Relaxed structures from a DFT study of randomly placed Ti vacancies in TiSi2 (Cmcm); 3.0 per 100 lattice sites, or 9% of the Ti sites

They can include metastable forms, forms that only their symmetry keeps from distorting, and reference structures, such as a clean host or a free molecule. Many lattices were held, and may come from another functional. Learned potentials proposed many of the starting structures, and made any amorphous part.

A periodic cell (132 Si and 60 Ti atoms), relaxed in PBEsol with the lattice free:
192
Lattice="1.7676 -6.6307 -10.6334 14.045 -0.0029 3.5305 -0.0056 -13.2714 7.0945" pbc="T T T"
Ti 1.761 -7.995 -9.755
Si 1.737 -10.032 -7.974
Si 3.481 -7.383 -7.951
Si 7.029 -7.432 -7.988
Si 10.562 -7.438 -7.981
Si 1.655 -12.503 -6.252
Si 3.336 -5.65 -6.312
Si 5.283 -12.612 -6.232
Si 3.525 -9.977 -6.218
Si 7.029 -9.972 -6.21
Si 10.548 -9.958 -6.204
Ti 1.748 -8.012 -6.199
Ti 5.286 -7.99 -6.218
Ti 8.788 -7.985 -6.211
Ti 12.305 -8.006 -6.188
Si 7.016 -5.837 -6.21
Si 10.571 -5.834 -6.204
Ti 3.519 -11.95 -4.481
Si 3.519 -7.34 -4.5
Si 14.092 -7.342 -4.465
Si 3.513 -16.491 -4.403
Si 1.885 -14.155 -4.374
Si 5.153 -14.159 -4.371
Si 8.767 -14.08 -4.44
Ti 7.03 -11.924 -4.429
Ti 10.555 -11.924 -4.434
Si 1.758 -9.957 -4.438
Si 5.266 -9.955 -4.444
Si 8.788 -9.953 -4.438
Si 12.329 -10.017 -4.439
Si 7.023 -7.443 -4.437
Si 10.552 -7.447 -4.433
Ti 1.74 -5.264 -4.392
Ti 5.258 -5.286 -4.444
Ti 8.791 -5.279 -4.441
Ti 12.32 -5.252 -4.419
Si 3.5 -3.308 -4.417
Si 8.778 -16.591 -2.657
Si 5.235 -16.533 -2.655
Ti 7.014 -14.622 -2.657
Ti 10.528 -14.627 -2.671
Ti 14.08 -14.623 -2.663
Si 1.82 -12.543 -2.659
Si 5.222 -12.532 -2.653
Si 8.792 -12.477 -2.666
Si 12.436 -12.383 -2.739
Si 14.048 -10.069 -2.698
Si 3.508 -9.981 -2.686
Si 7.02 -9.96 -2.666
Si 10.545 -9.963 -2.666
Ti 1.771 -7.978 -2.708
Ti 5.261 -7.98 -2.671
Ti 8.784 -7.984 -2.664
Ti 12.305 -8.01 -2.688
Si 7.021 -5.829 -2.673
Si 10.559 -5.823 -2.663
Si 14.15 -5.777 -2.705
Si 5.258 -3.325 -2.662
Si 8.795 -3.312 -2.67
Si 3.411 -19.052 -2.589
Si 1.78 -16.611 -2.627
Si 3.52 -5.889 -2.625
Si 1.747 -3.323 -2.627
Si 5.077 -14.217 -0.989
Ti 8.786 -18.554 -0.881
Ti 12.317 -18.558 -0.875
Ti 5.245 -18.535 -0.887
Si 7.019 -16.582 -0.89
Si 10.556 -16.574 -0.885
Si 14.067 -16.559 -0.906
Si 3.487 -16.525 -0.916
Si 8.78 -14.067 -0.882
Si 12.304 -14.018 -0.928
Ti 3.492 -11.916 -0.854
Ti 7.035 -11.923 -0.904
Ti 10.555 -11.926 -0.897
Si 5.263 -9.958 -0.899
Si 8.787 -9.952 -0.892
Si 12.303 -9.936 -0.877
Si 1.766 -9.846 -0.876
Si 7.018 -7.429 -0.899
Si 10.554 -7.44 -0.892
Si 14.036 -7.412 -0.922
Ti 1.754 -5.299 -0.883
Ti 5.277 -5.278 -0.879
Ti 8.781 -5.28 -0.898
Ti 12.308 -5.28 -0.891
Si 3.506 -3.303 -0.875
Si 7.027 -3.309 -0.895
Si 10.552 -3.302 -0.9
Si 14.052 -3.226 -0.898
Si 1.732 -14.07 -0.842
Ti 14.049 -11.925 -0.849
Si 3.401 -7.535 -0.832
Si 5.26 -12.544 0.831
Si 1.723 -16.617 0.881
Si 5.248 -16.599 0.891
Si 8.788 -16.585 0.884
Si 12.315 -16.586 0.881
Ti 3.485 -14.643 0.919
Ti 7.005 -14.615 0.872
Ti 10.552 -14.61 0.888
Ti 14.063 -14.625 0.87
Si 8.794 -12.453 0.884
Si 12.291 -12.536 0.92
Si 7.017 -9.972 0.875
Si 10.551 -9.966 0.893
Si 3.489 -9.903 0.866
Si 14.062 -9.944 0.867
Ti 5.263 -7.989 0.868
Ti 8.779 -7.993 0.88
Ti 12.3 -7.971 0.904
Si 3.478 -5.912 0.889
Si 14.04 -5.908 0.915
Si 7.032 -5.831 0.882
Si 10.54 -5.825 0.871
Si 1.757 -3.33 0.903
Si 5.264 -3.321 0.884
Si 8.797 -3.318 0.881
Si 12.297 -3.316 0.887
Ti 7.028 -1.351 0.879
Ti 3.512 -1.347 0.895
Ti 10.549 -1.333 0.868
Si 14.22 -18.891 0.997
Si 1.597 -12.473 0.955
Si 3.356 -7.597 2.544
Si 7.013 -16.58 2.649
Si 1.571 -14.164 2.586
Si 8.787 -14.066 2.649
Ti 3.501 -11.914 2.609
Ti 14.062 -11.877 2.608
Si 5.257 -9.958 2.639
Si 1.736 -9.936 2.599
Ti 5.274 -5.289 2.643
Ti 12.286 -5.283 2.643
Si 10.549 -3.293 2.646
Si 10.554 -16.563 2.664
Si 14.073 -16.521 2.687
Si 5.248 -14.065 2.661
Ti 7.017 -11.928 2.651
Ti 10.55 -11.931 2.678
Si 8.783 -9.95 2.66
Si 12.294 -9.936 2.662
Si 7.01 -7.442 2.652
Si 10.533 -7.373 2.683
Ti 1.757 -5.303 2.68
Ti 8.79 -5.29 2.66
Si 3.503 -3.33 2.657
Si 7.028 -3.318 2.655
Si 14.035 -3.31 2.661
Si 12.28 -0.665 2.697
Si 12.458 -14.097 2.791
Si 14.207 -7.51 2.769
Si 1.634 -12.431 4.301
Si 12.329 -16.514 4.443
Ti 3.488 -14.608 4.417
Ti 7.021 -14.621 4.427
Ti 10.542 -14.611 4.434
Si 5.237 -12.459 4.427
Si 8.783 -12.471 4.426
Si 3.492 -9.998 4.416
Si 7.009 -9.962 4.422
Si 10.538 -9.953 4.433
Si 14.076 -9.96 4.434
Ti 1.744 -8.036 4.4
Ti 5.246 -7.99 4.413
Ti 8.766 -7.989 4.433
Ti 12.293 -7.999 4.414
Si 7.025 -5.844 4.424
Si 12.473 -12.367 4.507
Si 13.967 -5.797 4.468
Si 10.67 -5.747 4.514
Si 12.29 -3.415 4.456
Si 12.439 -14.081 6.127
Si 14.109 -7.452 6.133
Si 5.249 -14.069 6.201
Si 8.788 -14.065 6.205
Si 1.761 -13.966 6.208
Ti 3.484 -11.923 6.208
Ti 7.021 -11.924 6.2
Ti 10.537 -11.927 6.191
Si 8.782 -9.955 6.201
Si 12.318 -10.011 6.188
Si 5.247 -9.95 6.199
Si 10.571 -7.405 6.205
Si 12.39 -12.447 7.886
Si 14.051 -10.069 7.914
Ti 14.034 -14.612 8.025
Si 5.241 -12.453 7.973
Si 8.791 -12.464 7.981
Si 10.541 -9.967 7.957
Ti 14.053 -11.894 9.731

A periodic cell (132 Si and 60 Ti atoms), relaxed in PBEsol with the lattice free:
192
Lattice="-8.773 6.6444 7.0856 3.5116 13.2955 -3.5461 -10.5262 0.0006 -10.6272" pbc="T T T"
Ti -6.995 11.914 -13.287
Ti -8.758 7.993 -11.503
Si -6.995 9.924 -11.509
Si -8.754 12.524 -11.541
Si -5.254 12.498 -11.512
Si -10.528 3.309 -9.754
Ti -10.527 11.945 -9.76
Ti -3.512 11.912 -9.752
Si -10.524 16.597 -9.753
Ti -8.776 5.28 -9.743
Si -10.513 7.439 -9.744
Si -6.75 7.616 -9.739
Si -5.257 9.776 -9.732
Si -8.778 9.962 -9.74
Ti -7.002 11.911 -9.748
Si -8.776 14.08 -9.731
Si -5.266 14.101 -9.742
Ti -10.544 1.335 -7.982
Si -12.294 3.316 -7.974
Si -8.777 3.33 -7.974
Si -10.523 5.833 -7.983
Si -6.995 6.022 -7.968
Ti -12.269 7.99 -7.951
Ti -8.746 7.994 -7.971
Si -6.998 9.922 -7.97
Si -3.522 9.942 -7.965
Si -14.024 9.994 -7.952
Si -10.514 9.988 -7.962
Si -8.764 12.449 -7.969
Si -5.258 12.48 -7.976
Si -12.261 12.606 -7.958
Ti -14.035 14.661 -7.972
Ti -10.529 14.655 -7.964
Ti -7.03 14.653 -7.966
Si -12.286 16.632 -7.964
Si -1.783 12.522 -7.933
Si -10.531 3.302 -6.213
Si -7.026 3.319 -6.207
Ti -15.789 5.272 -6.207
Ti -12.279 5.279 -6.223
Ti -8.788 5.28 -6.198
Ti -5.267 5.304 -6.229
Si -14.043 7.371 -6.179
Si -10.492 7.376 -6.171
Si -6.739 7.627 -6.208
Si -3.785 7.619 -6.199
Si -5.26 9.783 -6.205
Si -15.785 9.968 -6.187
Si -12.275 9.968 -6.178
Si -8.773 9.953 -6.198
Si -1.758 9.961 -6.187
Ti -10.527 11.941 -6.181
Ti -6.996 11.907 -6.198
Ti -3.54 11.908 -6.169
Ti 0.007 11.937 -6.218
Ti -14.029 11.958 -6.199
Si -8.778 14.06 -6.193
Si -5.268 14.102 -6.213
Si -14.025 16.519 -6.155
Si -10.495 16.665 -6.195
Ti -12.273 18.57 -6.193
Si -15.675 14.184 -6.121
Si -12.389 14.205 -6.122
Si -1.621 14.184 -6.142
Si -5.258 3.341 -4.466
Si -6.988 5.968 -4.477
Si -3.541 5.952 -4.474
Ti -3.499 14.644 -4.467
Ti -7.007 1.332 -4.424
Si -8.764 3.331 -4.432
Si -12.289 3.414 -4.397
Si -13.925 5.748 -4.362
Si -10.645 5.739 -4.364
Si -17.534 5.805 -4.429
Ti -15.797 7.988 -4.423
Ti -12.276 7.988 -4.44
Ti -8.736 7.996 -4.43
Ti -1.775 7.986 -4.434
Si -6.987 9.917 -4.423
Si -3.534 9.921 -4.418
Si -17.544 9.971 -4.43
Si -14.034 9.982 -4.416
Si -10.515 9.97 -4.419
Si 0 9.984 -4.431
Si -8.761 12.453 -4.42
Si 1.737 12.526 -4.438
Si -15.757 12.604 -4.387
Si -12.31 12.62 -4.389
Si -5.277 12.562 -4.398
Si -1.717 12.568 -4.426
Ti -10.529 14.658 -4.419
Ti -7.02 14.656 -4.425
Si -12.301 16.565 -4.424
Si -8.772 16.706 -4.439
Si -3.511 3.233 -2.666
Si -7.025 3.326 -2.678
Si -10.553 3.379 -2.651
Ti -8.784 5.289 -2.683
Ti -5.253 5.274 -2.672
Ti -1.766 5.263 -2.669
Si -17.556 7.433 -2.664
Si -14.006 7.371 -2.65
Si -10.542 7.375 -2.665
Si -0.002 7.433 -2.657
Si -6.88 7.535 -2.727
Si -3.635 7.539 -2.732
Si -5.257 9.88 -2.677
Si -15.793 9.973 -2.651
Si -12.276 9.965 -2.652
Si -8.771 9.965 -2.663
Si -1.754 9.97 -2.665
Si 1.759 9.964 -2.662
Ti -10.525 11.933 -2.652
Ti -3.518 11.924 -2.685
Si -8.784 14.081 -2.655
Si -1.763 14.178 -2.665
Si 1.621 14.162 -2.738
Si -12.552 14.273 -2.652
Ti -7.011 11.92 -2.646
Ti 0.004 11.938 -2.64
Ti -14.035 11.957 -2.639
Si -5.125 14.18 -2.578
Si -3.511 16.512 -2.648
Si -10.517 16.597 -2.636
Si -7.017 16.6 -2.641
Ti -8.766 18.58 -2.623
Si -13.917 5.717 -0.952
Si -10.635 5.74 -0.956
Si -8.761 3.339 -0.904
Si -5.24 3.273 -0.921
Si -1.791 3.258 -0.897
Si -0.011 5.817 -0.888
Si -7.023 5.87 -0.924
Si -3.508 5.905 -0.924
Ti -15.802 7.988 -0.898
Ti -12.281 7.982 -0.876
Ti -8.744 7.986 -0.913
Ti -5.256 8.003 -0.853
Ti -1.76 7.993 -0.893
Si -14.04 9.976 -0.898
Si -10.521 9.968 -0.899
Si -7.008 9.975 -0.872
Si -3.504 10 -0.869
Si 0.001 9.982 -0.891
Si -8.771 12.47 -0.885
Si -5.226 12.524 -0.881
Si -1.807 12.58 -0.902
Si -12.315 12.676 -0.887
Ti -10.553 14.637 -0.877
Ti -7.011 14.631 -0.883
Ti -0.006 14.639 -0.872
Si -8.778 16.616 -0.873
Si -5.234 16.559 -0.9
Si -1.775 16.56 -0.894
Si -3.515 3.21 0.841
Si -14.055 7.36 0.847
Si -10.499 7.377 0.844
Si -5.155 14.163 0.816
Si -1.87 14.178 0.817
Ti -8.766 5.27 0.882
Ti -5.263 5.251 0.855
Ti -1.769 5.262 0.874
Si -7.022 7.432 0.887
Si -3.496 7.432 0.9
Si -12.276 9.968 0.861
Si -8.77 9.95 0.884
Si -5.256 9.978 0.895
Si -1.751 9.969 0.89
Ti -10.521 11.922 0.874
Ti -7.02 11.934 0.889
Ti -3.503 11.949 0.925
Si -8.789 14.074 0.888
Si -3.501 16.52 0.852
Si -7.011 16.6 0.892
Ti -5.239 18.556 0.879
Si -7.009 5.829 2.645
Si -3.525 5.796 2.642
Ti -12.283 7.986 2.608
Si -10.535 9.973 2.633
Si -10.502 5.881 2.687
Ti -8.78 7.984 2.666
Ti -5.259 7.995 2.655
Si -7.018 9.981 2.666
Si -8.779 12.466 2.661
Si -5.273 12.595 2.67
Ti -7.013 14.629 2.658
Si -5.256 16.624 2.657
Si -7.021 7.424 4.426
Si -8.773 9.958 4.429
Ti -7.014 11.934 4.442
Si -10.652 7.523 4.49
Ti -8.789 7.981 6.193

A periodic cell (132 Si and 60 Ti atoms), relaxed in PBEsol with the lattice free:
192
Lattice="10.5418 0.0004 7.0945 -3.5113 -13.2677 3.5427 8.7703 -6.6298 -10.6204" pbc="T T T"
Ti 8.772 -7.983 -9.726
Ti 7.008 -11.922 -8.016
Si 8.767 -9.953 -7.977
Si 7.006 -7.461 -7.982
Si 10.553 -7.323 -7.924
Si 5.286 -16.508 -6.173
Si 7.013 -10.044 -6.19
Si 10.509 -9.947 -6.193
Ti 5.272 -7.99 -6.191
Ti 8.747 -8.018 -6.213
Ti 12.275 -7.961 -6.183
Si 7.026 -5.902 -6.18
Si 10.791 -5.706 -6.155
Si 7.131 -19.018 -6.116
Si 8.758 -16.608 -6.137
Si 5.408 -12.446 -6.119
Si 8.605 -12.364 -6.108
Si 5.445 -14.161 -4.506
Si 8.62 -14.09 -4.505
Si 14.01 -7.299 -4.461
Ti 5.279 -18.547 -4.411
Si 3.515 -16.58 -4.418
Si 7.042 -16.574 -4.435
Si 10.511 -16.629 -4.418
Si 12.274 -14.068 -4.402
Ti 3.508 -11.926 -4.442
Ti 10.51 -11.896 -4.414
Ti 14.025 -11.918 -4.429
Si 5.29 -10.036 -4.446
Si 8.745 -9.907 -4.397
Si 12.276 -9.931 -4.417
Si 3.512 -7.458 -4.435
Si 7.141 -7.516 -4.354
Si 10.445 -7.428 -4.404
Ti 5.275 -5.276 -4.414
Ti 8.777 -5.291 -4.441
Si 5.408 -12.449 -2.775
Si 1.762 -16.591 -2.656
Ti 3.519 -14.601 -2.672
Ti 10.498 -14.635 -2.668
Si 15.775 -12.565 -2.658
Si 8.662 -12.464 -2.743
Si 3.515 -9.978 -2.668
Si 7.037 -10.007 -2.692
Si 14.042 -9.956 -2.657
Si 17.55 -9.958 -2.656
Si 10.502 -9.864 -2.665
Ti 5.28 -8.015 -2.668
Ti 12.298 -7.969 -2.65
Ti 15.793 -7.983 -2.668
Si 3.519 -5.842 -2.661
Si 10.623 -5.789 -2.711
Si 13.922 -5.728 -2.716
Si 10.246 -18.914 -2.637
Si 8.79 -16.782 -2.645
Si 5.264 -16.606 -2.642
Si 12.293 -16.582 -2.642
Ti 7.046 -14.675 -2.613
Ti 14.053 -14.599 -2.647
Si 12.271 -12.438 -2.642
Si 7.06 -5.891 -2.645
Si 17.558 -5.819 -2.637
Si 5.273 -3.314 -2.639
Si 7.15 -7.562 -0.974
Si 10.411 -7.462 -0.995
Ti 12.274 -18.547 -0.878
Si 7.05 -16.666 -0.869
Si 3.522 -16.572 -0.881
Si 10.511 -16.625 -0.873
Si 14.043 -16.561 -0.863
Si 1.764 -14.066 -0.881
Si 12.278 -14.083 -0.888
Si 5.27 -14.029 -0.903
Si 8.79 -14.012 -0.886
Ti 3.53 -11.927 -0.886
Ti 7.032 -11.902 -0.882
Ti 10.515 -11.908 -0.897
Ti 14.048 -11.929 -0.862
Si 1.764 -9.942 -0.887
Si 5.274 -9.942 -0.883
Si 8.774 -9.853 -0.918
Si 12.289 -9.934 -0.895
Si 15.799 -9.946 -0.881
Si 3.522 -7.43 -0.876
Si 14.051 -7.382 -0.903
Ti 1.766 -5.278 -0.896
Ti 5.265 -5.282 -0.887
Ti 8.787 -5.306 -0.863
Ti 12.295 -5.275 -0.851
Ti 15.799 -5.286 -0.876
Si 3.516 -3.298 -0.862
Si 7.025 -3.313 -0.873
Si 10.544 -3.319 -0.874
Si 15.897 -14.082 -0.775
Si 8.783 -16.693 0.858
Si 5.267 -16.605 0.891
Si 12.299 -16.585 0.896
Ti 0.001 -14.598 0.908
Ti 3.509 -14.61 0.906
Ti 7.034 -14.63 0.878
Ti 10.53 -14.625 0.9
Ti 14.046 -14.609 0.909
Si 1.757 -12.456 0.883
Si 5.269 -12.467 0.901
Si 12.279 -12.465 0.883
Si 8.786 -12.435 0.903
Si 3.514 -9.958 0.891
Si 7.035 -9.962 0.894
Si 10.526 -9.963 0.878
Si 14.043 -9.954 0.891
Si -0.012 -9.944 0.891
Ti 1.748 -7.966 0.879
Ti 5.279 -7.975 0.893
Ti 8.783 -8 0.896
Ti 12.283 -7.969 0.881
Si 7.013 -5.95 0.883
Si 0.017 -5.942 0.878
Si 10.546 -5.949 0.9
Si 3.507 -5.818 0.893
Si 14.061 -5.839 0.906
Si 1.752 -3.33 0.904
Si 5.272 -3.323 0.908
Si 8.782 -3.343 0.896
Si 12.295 -3.326 0.901
Ti 3.511 -1.342 0.898
Ti -0.013 -11.875 2.645
Ti 8.781 -5.297 2.642
Si 10.536 -16.571 2.678
Si 5.272 -14.074 2.668
Si 8.779 -14.077 2.66
Si 12.296 -14.053 2.671
Si -1.76 -14.001 2.687
Si 1.758 -13.982 2.714
Ti 3.495 -11.915 2.676
Ti 7.027 -11.903 2.673
Ti 10.534 -11.897 2.683
Si 1.748 -9.913 2.659
Si 5.262 -9.94 2.669
Si 8.783 -9.85 2.707
Si 12.3 -9.943 2.659
Si -1.759 -9.839 2.695
Si 7.138 -7.516 2.741
Si 10.429 -7.525 2.743
Si 3.503 -7.433 2.657
Ti 1.743 -5.307 2.675
Ti 5.256 -5.289 2.672
Ti 12.305 -5.276 2.672
Si 3.502 -3.304 2.671
Si 7.02 -3.321 2.667
Si 10.541 -3.321 2.674
Si 14.058 -3.307 2.674
Si 5.237 -0.659 2.696
Si -0.117 -7.448 2.787
Ti 7.027 -14.617 4.442
Ti 10.543 -14.607 4.449
Si 5.255 -12.455 4.438
Si 8.781 -12.481 4.438
Si 12.303 -12.445 4.445
Si 3.513 -9.953 4.445
Si 7.045 -9.886 4.435
Si 10.524 -9.889 4.44
Ti 5.272 -7.983 4.433
Ti 12.296 -7.987 4.44
Si 7.054 -5.879 4.437
Si 10.513 -5.886 4.437
Si 3.491 -5.836 4.438
Si 5.271 -3.307 4.436
Si 8.784 -3.336 4.439
Si 12.304 -3.318 4.448
Ti 7.04 -1.361 4.433
Ti 10.545 -1.343 4.443
Ti 3.518 -14.622 4.452
Si 1.598 -12.304 4.532
Ti 1.752 -7.996 4.45
Si 7.14 -7.52 6.128
Si 10.43 -7.52 6.135
Si 5.274 -14.069 6.211
Si 8.785 -14.059 6.225
Ti 3.496 -11.921 6.223
Ti 7.024 -11.897 6.197
Ti 10.534 -11.892 6.208
Si 5.263 -9.935 6.211
Si 8.781 -9.846 6.174
Ti 8.787 -5.294 6.229
Si 7.017 -3.319 6.199
Si 10.547 -3.313 6.212
Si 8.79 -0.802 6.212
Si 5.266 -12.466 7.985
Si 8.774 -12.424 7.98
Si 7.042 -9.959 7.994
Ti 8.781 -7.988 7.992
Ti 7.042 -11.901 9.779
